Relaxed structures: Zn0.375Cd0.625Se/Cd0.4375Mg0.5625S0.4375Se0.5625 on InP(001)

Each layer is strained to the substrate's lattice, and an alloy is one quasirandom cell.

A superlattice of the two layers (Cd24Mg15S10Se38Zn9), relaxed in r2SCAN:
96
Lattice="8.3226 0 0 0 8.3226 0 0 0 35.7186" pbc="T T T"
Zn 8.308 0.108 0.738
Cd 8.317 4.057 0.709
Cd 4.162 0.057 0.848
Cd 4.168 4.088 0.768
Se 1.932 0.133 2.248
Se 6.381 0.138 2.266
Se 2.064 4.036 2.349
Se 6.26 4.033 2.365
Cd 2.021 6.278 3.734
Cd 6.302 6.278 3.741
Zn 2.035 2.051 3.792
Zn 6.287 2.052 3.807
Se 4.158 1.964 5.098
Se 0.004 2.086 5.238
Se 4.16 6.347 5.257
Se 0.003 6.237 5.407
Zn 4.163 0.033 6.633
Zn 0.005 0.037 6.656
Zn 0.005 4.125 6.675
Cd 4.164 4.112 6.66
Se 2.086 0.019 7.99
Se 6.243 0.019 7.988
Se 1.967 4.164 8.13
Se 6.363 4.163 8.128
Cd 2.028 2.041 9.675
Cd 6.3 2.04 9.676
Cd 2.031 6.303 9.683
Cd 6.297 6.303 9.683
Se 4.163 2.098 11.192
Se 4.163 6.238 11.239
Se 0.003 1.967 11.356
Se 0.004 6.377 11.398
Cd 4.159 0.032 12.807
Cd 4.16 4.14 12.841
Cd 0.004 4.151 12.839
Zn 0.007 0.036 12.865
Se 1.992 0.108 14.319
Se 6.335 0.106 14.305
Se 2.083 4.075 14.461
Se 6.242 4.078 14.453
Zn 2.065 2.048 15.843
Zn 6.256 2.046 15.823
Cd 2.081 6.3 15.876
Cd 6.244 6.304 15.867
Se 4.17 2.019 17.191
Se 8.313 1.982 17.207
Se 4.166 6.293 17.482
Se 8.32 6.336 17.468
Mg 4.181 4.08 18.729
Cd 8.295 4.085 18.797
Mg 4.17 0.084 18.903
Mg 8.313 0.073 18.944
S 2.09 0.107 20.237
S 6.231 0.05 20.286
Se 2.153 4.056 20.272
Se 6.161 4.112 20.347
Cd 2.13 6.298 21.66
Mg 6.208 6.324 21.654
Mg 2.049 2.005 21.781
Mg 6.263 1.994 21.789
S 0 2.039 23.114
Se 4.149 2.041 23.249
Se 8.274 6.269 23.152
Se 4.226 6.273 23.277
Cd 8.297 4.085 24.64
Cd 0.033 0.063 24.732
Mg 4.177 4.145 24.699
Mg 4.102 0.007 24.786
S 2.117 0.02 26.196
Se 6.192 0.082 26.243
Se 2.11 4.137 26.199
Se 6.203 4.074 26.259
Cd 6.265 6.25 27.745
Cd 2.055 6.3 27.711
Cd 2.118 2.018 27.784
Mg 6.23 2.061 27.839
S 8.283 1.983 29.163
S 0.01 6.326 29.219
S 4.223 2.051 29.264
Se 4.148 6.263 29.329
Cd 8.314 4.144 30.524
Mg 8.314 0.009 30.629
Mg 4.172 4.072 30.645
Mg 4.179 0.085 30.742
S 6.285 0.009 32.048
S 2.046 0.074 31.988
Se 2.088 4.077 32.108
Se 6.237 4.141 32.154
Mg 1.977 1.96 33.538
Mg 6.342 1.971 33.523
Cd 2.06 6.328 33.494
Mg 6.274 6.337 33.483
Se 4.162 2.038 34.842
S 8.317 1.938 34.978
Se 4.223 6.264 34.998
Se 8.272 6.365 35.094
